Relaxed structures: Fm-3m CoSi2(111) on Fm-3m Co2MnSi(111)

1 cell of CoSi2(111) on 1 of Co2MnSi(111), with [01-1] along [10-1]; the film is strained by +5.0% and +5.0% in the plane and −2.6% along its normal. The learned potential PET-MAD placed the film on the substrate, for up to three pairs of terminations. DFT then relaxed up to 6 Å on each side of the interface, with the rest of the substrate held and the rest of the film rigid, and the same atoms of each slab alone.

The interface (12 Co, 4 Mn and 12 Si atoms), relaxed in r2SCAN+rVV10:
28
Lattice="3.9407 0 0 -1.9704 3.4128 0 0 0 38.4" pbc="T T F"
Co 0 0 7.63
Si 1.97 1.138 8.434
Co 0 2.275 9.239
Mn 0 0 10.043
Co 1.97 1.138 10.848
Si 0 2.275 11.652
Co 0 0 12.457
Mn 1.97 1.138 13.261
Co 0 2.275 14.065
Si -1.969 3.412 14.868
Co 1.97 1.138 15.672
Mn 0 2.275 16.479
Co 0.001 0 17.334
Si 1.97 1.138 18.038
Co -0.001 2.276 18.91
Mn -0.001 0.001 19.802
Si 1.968 1.14 20.776
Co -0.007 2.28 21.435
Si 3.936 0.003 22.297
Si -0.007 2.28 23.764
Co 3.93 0.008 24.498
Si 1.966 1.141 25.161
Si -1.869 3.346 26.787
Co 2.071 1.065 27.466
Si 0.1 2.208 28.161
Si 2.078 1.081 29.778
Co 0.11 2.219 30.434
Si -1.865 3.357 31.001

The slab of Fm-3m Co2MnSi(111) alone (8 Co, 4 Mn and 4 Si atoms), relaxed in r2SCAN+rVV10:
16
Lattice="3.9407 0 0 -1.9704 3.4128 0 0 0 25.6" pbc="T T F"
Co 0 0 6.767
Si 1.97 1.138 7.571
Co 0 2.275 8.376
Mn 0 0 9.18
Co 1.97 1.138 9.985
Si 0 2.275 10.789
Co 0 0 11.593
Mn 1.97 1.138 12.398
Co 0 2.275 13.202
Si 0 0 14.016
Co 1.969 1.139 14.805
Mn -0.001 2.276 15.61
Co 3.94 0.001 16.45
Si 1.969 1.139 17.209
Co -0.002 2.276 17.994
Mn -0.001 0.001 18.964

The strained slab of Fm-3m CoSi2(111) alone (4 Co and 8 Si atoms), relaxed in r2SCAN+rVV10:
12
Lattice="3.9407 0 0 -1.9704 3.4128 0 0 0 24" pbc="T T F"
Si 1.923 1.16 7.038
Co -0.049 2.299 7.583
Si 3.893 0.023 8.217
Si -0.083 2.319 9.843
Co 3.853 0.047 10.522
Si 1.887 1.182 11.166
Si 3.926 0.001 12.807
Co 1.954 1.133 13.485
Si -0.016 2.276 14.18
Si 1.962 1.149 15.798
Co -0.006 2.287 16.453
Si 3.929 0.012 17.021

The slab of Fm-3m Co2MnSi(111) alone (8 Co, 4 Mn and 4 Si atoms), relaxed in r2SCAN+rVV10:
16
Lattice="3.9407 0 0 -1.9704 3.4128 0 0 0 25.6" pbc="T T F"
Si 1.97 1.138 6.767
Co 0 2.275 7.571
Mn 0 0 8.376
Co 1.97 1.138 9.18
Si 0 2.275 9.985
Co 0 0 10.789
Mn 1.97 1.138 11.593
Co 0 2.275 12.398
Si 0 0 13.202
Co 1.97 1.138 14.01
Mn 0 2.275 14.821
Co 0.001 0 15.586
Si 1.972 1.137 16.43
Co 0.002 2.274 17.232
Mn -1.969 3.412 17.984
Co 1.972 1.137 18.761
